Relaxed structures from a DFT study of these cases:
- the reaction Hf* + F* + HBr(g) → HfBr* + HF(g) at a top Hf atom (originally bonded to 6 F) on amorphous HfOF2
- the reaction HfBr* + 3 F* → Hf vacancy + HfF3Br(g) at a top Hf atom (originally bonded to 6 F) on amorphous HfOF2
- the reaction Hf* + 4 F* → Hf vacancy + HfF4(g) at a top Hf atom (originally bonded to 6 F) on amorphous HfOF2
- the reaction Hf* + 4 F* + HBr(g) → Hf vacancy + HfF3Br(g) + HF(g) at a top Hf atom (originally bonded to 6 F) on amorphous HfOF2
- the reaction Hf* + F* + SiBr4(g) → HfBr* + SiFBr3(g) at a top Hf atom (originally bonded to 6 F) on amorphous HfOF2
- the reaction Hf* + 4 F* + SiBr4(g) → Hf vacancy + HfF3Br(g) + SiFBr3(g) at a top Hf atom (originally bonded to 6 F) on amorphous HfOF2
- a top Hf atom (originally bonded to 6 F) carrying 1 Br (the surface has 1 F fewer) on amorphous HfOF2

They can include metastable forms and reference structures, such as a clean host or a free molecule. Learned potentials proposed many of the starting structures, and made any amorphous part.

A slab (F48Hf25O26), relaxed in r2SCAN+rVV10 with the first 36 atoms held:
99
Lattice="11.8 0 0 0 11.8 0 0 0 32.5" pbc="T T F"
F 8.302 3.018 6
F 3.425 2.494 6.614
F 1.346 1.052 7.099
F 0.21 4.776 7.08
F 6.943 0.965 7.198
F 10.165 1.207 7.404
F 5.303 10.45 7.397
O 11.278 10.572 7.471
O 2.032 9.123 7.688
Hf 8.49 2.426 7.787
F 11.496 7.227 7.981
Hf 2.991 1.745 8.289
F 5.58 5.36 8.307
F 3.144 11.524 8.331
F 10.253 3.521 8.374
Hf 11.736 0.439 8.486
Hf 0.27 9.194 8.462
Hf 3.799 9.376 8.499
O 4.122 7.472 8.623
O 7.626 3.801 8.783
Hf 11.379 5.32 8.775
F 4.939 1.356 8.904
F 7.758 10.149 8.856
Hf 6.371 11.631 8.862
F 3.465 3.66 9.016
F 1.748 5.72 8.99
F 9.46 5.774 9.131
O 8.056 1.02 9.328
O 1.35 1.747 9.431
Hf 3.831 5.732 9.371
F 10.28 8.85 9.618
Hf 7.201 5.455 9.745
O 7.505 7.398 9.68
O 0.691 10.729 9.743
O 5.174 10.18 9.813
O 10.751 1.074 10.111
F 0.112 4.191 10.302
F 2.794 9.293 10.303
Hf 8.44 8.885 10.495
F 11.433 6.587 10.552
O 5.412 5.424 10.737
F 6.304 0.142 10.899
F 9.169 10.877 10.993
Hf 8.933 1.114 11.146
Hf 0.356 2.328 11.144
F 3.175 6.344 11.188
F 3.435 11.59 11.224
F 9.875 2.88 11.409
F 7.313 2.455 11.497
F 8.049 5.058 11.541
O 2.205 3.064 11.584
F 4.909 8.146 11.72
Hf 1.542 10.5 11.705
O 0.545 8.774 11.814
O 7.064 9.556 11.846
Hf 5.098 10.33 11.841
O 0.898 0.625 12.046
F 4.78 2.526 12.118
O 9.23 8.063 12.178
Hf 11.231 7.317 12.449
Hf 4.921 6.207 12.565
F 7.835 0.584 12.873
O 3.285 9.874 12.89
F 10.223 0.687 12.981
O 10.121 5.473 13.015
O 0.01 2.879 13.083
O 6.783 6.726 13.147
F 5.354 0.163 13.154
Hf 3.097 3.01 13.232
Hf 6.434 2.031 13.397
F 6.198 4.34 13.403
O 3.593 4.929 13.419
O 0.728 5.995 13.365
Hf 8.259 5.281 13.615
Hf 7.567 8.635 13.589
F 8.242 3.217 13.688
O 0.691 10.692 13.668
Hf 0.145 0.913 13.994
O 4 7.227 14.098
O 5.713 9.367 14.102
F 2.14 1.438 14.254
Hf 11.384 4.418 14.306
F 11.154 8.325 14.308
F 4.675 2.392 14.494
Hf 3.783 9.132 14.576
F 8.683 9.789 14.62
F 1.761 3.933 14.662
Hf 2.331 6.107 14.72
F 8.521 7.018 14.746
O 1.937 8.118 15.094
F 6.94 1.558 15.155
F 9.518 4.63 15.236
F 11.33 2.492 15.36
Hf 0.601 9.599 15.36
F 0.408 5.565 15.794
F 2.6 10.388 15.761
F 0.03 11.666 15.782
F 3.112 5.67 16.401
F 11.488 9.28 16.991

A slab (F48Hf25O26), relaxed in r2SCAN+rVV10 with the first 36 atoms held:
99
Lattice="11.8 0 0 0 11.8 0 0 0 32.5" pbc="T T F"
F 8.302 3.018 6
F 3.425 2.494 6.614
F 1.346 1.052 7.099
F 0.21 4.776 7.08
F 6.943 0.965 7.198
F 10.165 1.207 7.404
F 5.303 10.45 7.397
O 11.278 10.572 7.471
O 2.032 9.123 7.688
Hf 8.49 2.426 7.787
F 11.496 7.227 7.981
Hf 2.991 1.745 8.289
F 5.58 5.36 8.307
F 3.144 11.524 8.331
F 10.253 3.521 8.374
Hf 11.736 0.439 8.486
Hf 0.27 9.194 8.462
Hf 3.799 9.376 8.499
O 4.122 7.472 8.623
O 7.626 3.801 8.783
Hf 11.379 5.32 8.775
F 4.939 1.356 8.904
F 7.758 10.149 8.856
Hf 6.371 11.631 8.862
F 3.465 3.66 9.016
F 1.748 5.72 8.99
F 9.46 5.774 9.131
O 8.056 1.02 9.328
O 1.35 1.747 9.431
Hf 3.831 5.732 9.371
F 10.28 8.85 9.618
Hf 7.201 5.455 9.745
O 7.505 7.398 9.68
O 0.691 10.729 9.743
O 5.174 10.18 9.813
O 10.751 1.074 10.111
F 0.11 4.15 10.302
F 2.722 9.25 10.288
Hf 8.417 8.896 10.477
F 11.487 6.684 10.602
O 5.383 5.479 10.705
F 6.282 0.197 10.906
F 9.183 10.905 11.007
Hf 8.933 1.116 11.119
F 3.432 11.65 11.105
Hf 0.332 2.288 11.189
F 3.111 6.328 11.17
F 7.239 2.542 11.311
F 9.787 2.91 11.319
F 8.01 5.104 11.561
F 4.797 8.184 11.645
Hf 1.621 10.527 11.622
O 2.149 2.951 11.701
O 7.04 9.601 11.754
Hf 5.049 10.347 11.904
F 4.652 2.553 11.969
O 0.8 0.496 12.244
O 9.218 8.17 12.179
O 0.485 9.034 12.207
Hf 4.86 6.275 12.539
Hf 11.15 7.378 12.511
F 7.753 0.743 12.89
F 10.131 0.832 12.942
O 3.198 10.048 12.916
Hf 6.32 2.176 13.048
O 11.654 2.995 13.04
F 6.079 4.358 13.033
F 5.306 0.323 13.137
O 10.029 5.663 13.141
O 6.702 6.818 13.102
Hf 3.066 3.035 13.328
O 0.706 6.066 13.34
O 3.55 4.937 13.396
Hf 7.495 8.724 13.542
F 7.949 3.133 13.818
Hf 8.032 5.365 13.809
O 5.611 9.487 13.819
Hf 11.789 1.089 14.088
O 3.952 7.267 14.071
F 2.04 1.499 14.343
Hf 11.313 4.568 14.266
F 4.842 2.474 14.445
F 11.018 8.239 14.472
F 1.689 3.96 14.631
F 8.493 9.99 14.57
Hf 2.318 6.141 14.721
F 8.482 7.223 14.693
Hf 3.746 9.157 14.712
O 11.621 11.153 14.881
O 1.896 8.098 15.132
F 9.531 4.552 15.233
F 11.312 2.532 15.432
F 6.966 5.125 15.369
F 2.27 10.485 15.535
Hf 0.458 9.439 15.562
F 0.376 5.649 15.78
F 3.079 5.559 16.356
F 4.573 9.292 16.424
F 11.758 9.278 17.358

A slab (F48Hf25O26), relaxed in r2SCAN+rVV10 with the first 36 atoms held:
99
Lattice="11.8 0 0 0 11.8 0 0 0 32.5" pbc="T T F"
F 8.302 3.018 6
F 3.425 2.494 6.614
F 1.346 1.052 7.099
F 0.21 4.776 7.08
F 6.943 0.965 7.198
F 10.165 1.207 7.404
F 5.303 10.45 7.397
O 11.278 10.572 7.471
O 2.032 9.123 7.688
Hf 8.49 2.426 7.787
F 11.496 7.227 7.981
Hf 2.991 1.745 8.289
F 5.58 5.36 8.307
F 3.144 11.524 8.331
F 10.253 3.521 8.374
Hf 11.736 0.439 8.486
Hf 0.27 9.194 8.462
Hf 3.799 9.376 8.499
O 4.122 7.472 8.623
O 7.626 3.801 8.783
Hf 11.379 5.32 8.775
F 4.939 1.356 8.904
F 7.758 10.149 8.856
Hf 6.371 11.631 8.862
F 3.465 3.66 9.016
F 1.748 5.72 8.99
F 9.46 5.774 9.131
O 8.056 1.02 9.328
O 1.35 1.747 9.431
Hf 3.831 5.732 9.371
F 10.28 8.85 9.618
Hf 7.201 5.455 9.745
O 7.505 7.398 9.68
O 0.691 10.729 9.743
O 5.174 10.18 9.813
O 10.751 1.074 10.111
F 0.085 4.161 10.292
F 2.785 9.289 10.303
Hf 8.436 8.876 10.488
F 11.403 6.552 10.579
O 5.392 5.454 10.705
F 6.272 0.186 10.917
F 9.186 10.873 11.007
Hf 8.979 1.086 11.116
Hf 0.368 2.321 11.165
F 3.15 6.315 11.195
F 3.448 11.576 11.246
F 7.285 2.512 11.321
F 9.848 2.855 11.47
O 2.184 3.117 11.612
F 8.017 5.088 11.556
F 4.883 8.145 11.689
Hf 1.51 10.451 11.72
O 0.499 8.747 11.827
O 7.052 9.574 11.814
Hf 5.071 10.292 11.85
F 4.652 2.442 11.942
O 0.905 0.612 12.047
O 9.211 8.094 12.174
Hf 11.175 7.262 12.486
Hf 4.902 6.185 12.553
F 7.803 0.693 12.882
O 3.248 9.85 12.889
F 10.213 0.645 12.988
Hf 6.324 2.085 13.025
F 6.086 4.297 13.003
O 0.013 2.849 13.095
F 5.36 0.196 13.168
O 10.06 5.494 13.153
O 6.725 6.754 13.155
Hf 3.051 3.009 13.257
O 3.588 4.897 13.449
O 0.722 5.969 13.362
Hf 7.566 8.639 13.564
O 0.678 10.672 13.676
F 7.915 3.057 13.848
Hf 8.075 5.27 13.813
Hf 0.145 0.889 14.003
O 5.671 9.395 14.032
O 3.954 7.216 14.064
F 2.172 1.402 14.268
Hf 11.34 4.409 14.316
F 11.136 8.32 14.323
F 4.858 2.419 14.401
Hf 3.763 9.106 14.569
F 8.575 9.907 14.585
F 1.759 3.896 14.687
Hf 2.306 6.092 14.729
F 8.576 7.139 14.678
O 1.921 8.099 15.12
F 9.544 4.428 15.26
F 11.347 2.408 15.364
F 7 5.085 15.38
Hf 0.587 9.577 15.374
F 0.387 5.552 15.792
F 2.596 10.376 15.755
F 0.032 11.638 15.795
F 3.074 5.655 16.413
F 11.475 9.265 17.007

A slab (F48Hf25O26), relaxed in r2SCAN+rVV10 with the first 36 atoms held:
99
Lattice="11.8 0 0 0 11.8 0 0 0 32.5" pbc="T T F"
F 8.302 3.018 6
F 3.425 2.494 6.614
F 1.346 1.052 7.099
F 0.21 4.776 7.08
F 6.943 0.965 7.198
F 10.165 1.207 7.404
F 5.303 10.45 7.397
O 11.278 10.572 7.471
O 2.032 9.123 7.688
Hf 8.49 2.426 7.787
F 11.496 7.227 7.981
Hf 2.991 1.745 8.289
F 5.58 5.36 8.307
F 3.144 11.524 8.331
F 10.253 3.521 8.374
Hf 11.736 0.439 8.486
Hf 0.27 9.194 8.462
Hf 3.799 9.376 8.499
O 4.122 7.472 8.623
O 7.626 3.801 8.783
Hf 11.379 5.32 8.775
F 4.939 1.356 8.904
F 7.758 10.149 8.856
Hf 6.371 11.631 8.862
F 3.465 3.66 9.016
F 1.748 5.72 8.99
F 9.46 5.774 9.131
O 8.056 1.02 9.328
O 1.35 1.747 9.431
Hf 3.831 5.732 9.371
F 10.28 8.85 9.618
Hf 7.201 5.455 9.745
O 7.505 7.398 9.68
O 0.691 10.729 9.743
O 5.174 10.18 9.813
O 10.751 1.074 10.111
F 0.055 4.195 10.335
F 2.728 9.278 10.299
F 11.492 6.66 10.536
Hf 8.431 8.883 10.465
O 5.386 5.464 10.71
F 6.282 0.195 10.912
F 9.19 10.877 10.988
Hf 8.968 1.089 11.118
Hf 0.34 2.32 11.171
F 3.134 6.341 11.182
F 3.439 11.628 11.188
F 7.261 2.519 11.313
F 9.821 2.875 11.417
F 8.018 5.075 11.551
O 2.141 3.095 11.656
F 4.88 8.143 11.665
O 7.072 9.584 11.775
Hf 1.587 10.509 11.753
F 4.638 2.493 11.947
Hf 5.105 10.326 11.861
O 0.841 0.585 12.071
O 9.204 8.078 12.145
O 0.426 8.918 12.151
Hf 11.138 7.255 12.445
Hf 4.884 6.241 12.555
O 3.308 9.899 12.823
F 10.215 0.65 12.912
F 7.792 0.715 12.886
Hf 6.314 2.118 13.027
F 6.071 4.317 13.015
O 11.719 2.857 13.102
O 10.05 5.529 13.138
O 6.732 6.754 13.116
F 5.344 0.252 13.154
Hf 3.059 3.065 13.281
O 0.711 6.009 13.317
O 3.542 4.968 13.428
Hf 7.553 8.639 13.531
F 7.928 3.075 13.823
Hf 8.055 5.276 13.806
O 5.697 9.428 13.905
Hf 0.107 0.912 14.029
O 1.142 10.861 13.954
O 4.023 7.225 14.166
F 2.126 1.526 14.287
Hf 11.352 4.457 14.292
F 4.849 2.464 14.408
F 10.871 8.116 14.394
F 8.634 9.854 14.549
Hf 3.791 9.167 14.569
F 1.72 3.987 14.665
Hf 2.29 6.2 14.705
F 8.508 7.124 14.7
O 1.858 8.26 14.955
Hf 0.305 9.52 15.12
F 9.573 4.409 15.238
F 10.947 11.367 15.278
F 11.474 2.35 15.431
F 6.999 5.052 15.376
F 0.344 5.671 15.749
F 3.684 10.24 16.147
F 2.962 5.753 16.417
F 0.444 9.709 16.983

A slab (F48Hf25O26), relaxed in r2SCAN+rVV10 with the first 36 atoms held:
99
Lattice="11.8 0 0 0 11.8 0 0 0 32.5" pbc="T T F"
F 8.302 3.018 6
F 3.425 2.494 6.614
F 1.346 1.052 7.099
F 0.21 4.776 7.08
F 6.943 0.965 7.198
F 10.165 1.207 7.404
F 5.303 10.45 7.397
O 11.278 10.572 7.471
O 2.032 9.123 7.688
Hf 8.49 2.426 7.787
F 11.496 7.227 7.981
Hf 2.991 1.745 8.289
F 5.58 5.36 8.307
F 3.144 11.524 8.331
F 10.253 3.521 8.374
Hf 11.736 0.439 8.486
Hf 0.27 9.194 8.462
Hf 3.799 9.376 8.499
O 4.122 7.472 8.623
O 7.626 3.801 8.783
Hf 11.379 5.32 8.775
F 4.939 1.356 8.904
F 7.758 10.149 8.856
Hf 6.371 11.631 8.862
F 3.465 3.66 9.016
F 1.748 5.72 8.99
F 9.46 5.774 9.131
O 8.056 1.02 9.328
O 1.35 1.747 9.431
Hf 3.831 5.732 9.371
F 10.28 8.85 9.618
Hf 7.201 5.455 9.745
O 7.505 7.398 9.68
O 0.691 10.729 9.743
O 5.174 10.18 9.813
O 10.751 1.074 10.111
F 0.157 4.188 10.289
F 2.788 9.317 10.3
F 11.428 6.575 10.545
Hf 8.441 8.876 10.485
O 5.397 5.467 10.753
F 6.21 0.227 10.904
F 9.238 10.85 10.996
Hf 8.988 1.071 11.134
Hf 0.397 2.334 11.149
F 3.086 6.348 11.162
F 3.42 11.647 11.173
F 9.9 2.878 11.394
F 8.047 5.07 11.547
F 4.79 8.223 11.575
F 7.489 2.474 11.735
O 2.259 3.045 11.658
Hf 1.543 10.504 11.747
O 0.553 8.769 11.791
O 7.047 9.57 11.757
Hf 4.99 10.343 11.861
O 0.895 0.643 12.062
F 4.928 2.71 12.185
O 9.171 7.992 12.176
Hf 11.243 7.333 12.439
Hf 4.777 6.402 12.505
F 7.792 0.385 12.811
O 3.209 9.993 12.927
F 10.176 0.787 13.016
O 10.16 5.514 13.014
O 0.004 2.906 13.065
O 6.66 6.71 13.137
F 5.243 0.182 13.211
Hf 3.187 3.059 13.285
Hf 6.442 1.827 13.401
O 0.757 6.021 13.356
O 3.723 4.972 13.456
Hf 7.452 8.705 13.526
Hf 8.281 5.473 13.568
O 0.519 10.703 13.634
F 6.943 3.939 13.743
O 5.612 9.432 13.824
Hf 0.148 0.936 13.998
O 3.881 7.336 14.055
F 2.144 1.491 14.252
Hf 11.398 4.417 14.276
F 11.103 8.31 14.278
F 4.763 2.321 14.543
F 8.556 9.884 14.525
F 1.788 3.986 14.615
F 8.468 7.102 14.741
Hf 2.31 6.188 14.753
Hf 3.75 9.206 14.767
F 7.357 1.71 15.039
F 9.353 4.354 14.977
O 1.87 8.162 15.19
F 11.364 2.544 15.362
Hf 0.505 9.643 15.353
F 2.375 10.553 15.648
F 0.343 5.558 15.789
F 11.75 11.72 15.774
F 3.09 5.627 16.388
F 4.685 9.182 16.432
F 11.261 9.319 16.899

A slab (F48Hf25O26), relaxed in r2SCAN+rVV10 with the first 36 atoms held:
99
Lattice="11.8 0 0 0 11.8 0 0 0 32.5" pbc="T T F"
F 8.302 3.018 6
F 3.425 2.494 6.614
F 1.346 1.052 7.099
F 0.21 4.776 7.08
F 6.943 0.965 7.198
F 10.165 1.207 7.404
F 5.303 10.45 7.397
O 11.278 10.572 7.471
O 2.032 9.123 7.688
Hf 8.49 2.426 7.787
F 11.496 7.227 7.981
Hf 2.991 1.745 8.289
F 5.58 5.36 8.307
F 3.144 11.524 8.331
F 10.253 3.521 8.374
Hf 11.736 0.439 8.486
Hf 0.27 9.194 8.462
Hf 3.799 9.376 8.499
O 4.122 7.472 8.623
O 7.626 3.801 8.783
Hf 11.379 5.32 8.775
F 4.939 1.356 8.904
F 7.758 10.149 8.856
Hf 6.371 11.631 8.862
F 3.465 3.66 9.016
F 1.748 5.72 8.99
F 9.46 5.774 9.131
O 8.056 1.02 9.328
O 1.35 1.747 9.431
Hf 3.831 5.732 9.371
F 10.28 8.85 9.618
Hf 7.201 5.455 9.745
O 7.505 7.398 9.68
O 0.691 10.729 9.743
O 5.174 10.18 9.813
O 10.751 1.074 10.111
F 0.06 4.131 10.305
F 2.764 9.313 10.297
Hf 8.427 8.881 10.486
F 11.417 6.551 10.553
O 5.365 5.487 10.745
F 6.238 0.224 10.883
F 9.258 10.788 11.022
Hf 9.038 1.018 11.07
F 9.259 2.932 11.143
F 3.056 6.363 11.148
Hf 0.6 2.341 11.183
F 3.448 11.675 11.175
F 7.836 5.004 11.617
F 4.778 8.262 11.605
O 2.392 2.988 11.714
O 0.521 8.741 11.817
O 7.044 9.588 11.775
Hf 1.535 10.459 11.756
Hf 5.031 10.433 11.904
O 0.897 0.612 12.061
O 9.154 8.028 12.17
Hf 11.155 7.32 12.438
F 5.118 2.857 12.455
Hf 4.741 6.434 12.501
F 7.676 0.97 12.671
O 11.605 2.899 12.948
O 3.215 10.047 12.937
F 10.114 0.689 12.983
O 10.01 5.494 13.037
O 6.617 6.668 13.145
F 5.377 0.319 13.264
O 0.662 5.996 13.331
Hf 3.236 3.078 13.409
F 8.218 3.171 13.444
O 3.64 5.006 13.455
Hf 7.436 8.652 13.529
O 0.484 10.689 13.627
Hf 8.133 5.298 13.681
O 5.6 9.444 13.834
Hf 6.481 2.07 13.892
Hf 0.075 0.915 13.963
O 3.821 7.353 14.043
F 2.056 1.515 14.244
Hf 11.292 4.427 14.245
F 11.058 8.297 14.286
F 6.418 4.19 14.408
F 1.698 3.957 14.544
F 8.525 9.878 14.495
Hf 2.227 6.197 14.724
F 8.394 7.053 14.731
F 4.609 2.283 14.788
Hf 3.727 9.214 14.765
F 9.407 4.554 15.213
O 1.823 8.164 15.183
F 11.297 2.527 15.29
Hf 0.46 9.637 15.351
F 7.107 1.404 15.519
F 2.329 10.548 15.647
F 11.674 11.722 15.743
F 0.313 5.55 15.752
F 3.027 5.566 16.323
F 4.641 9.167 16.439
F 11.23 9.335 16.911
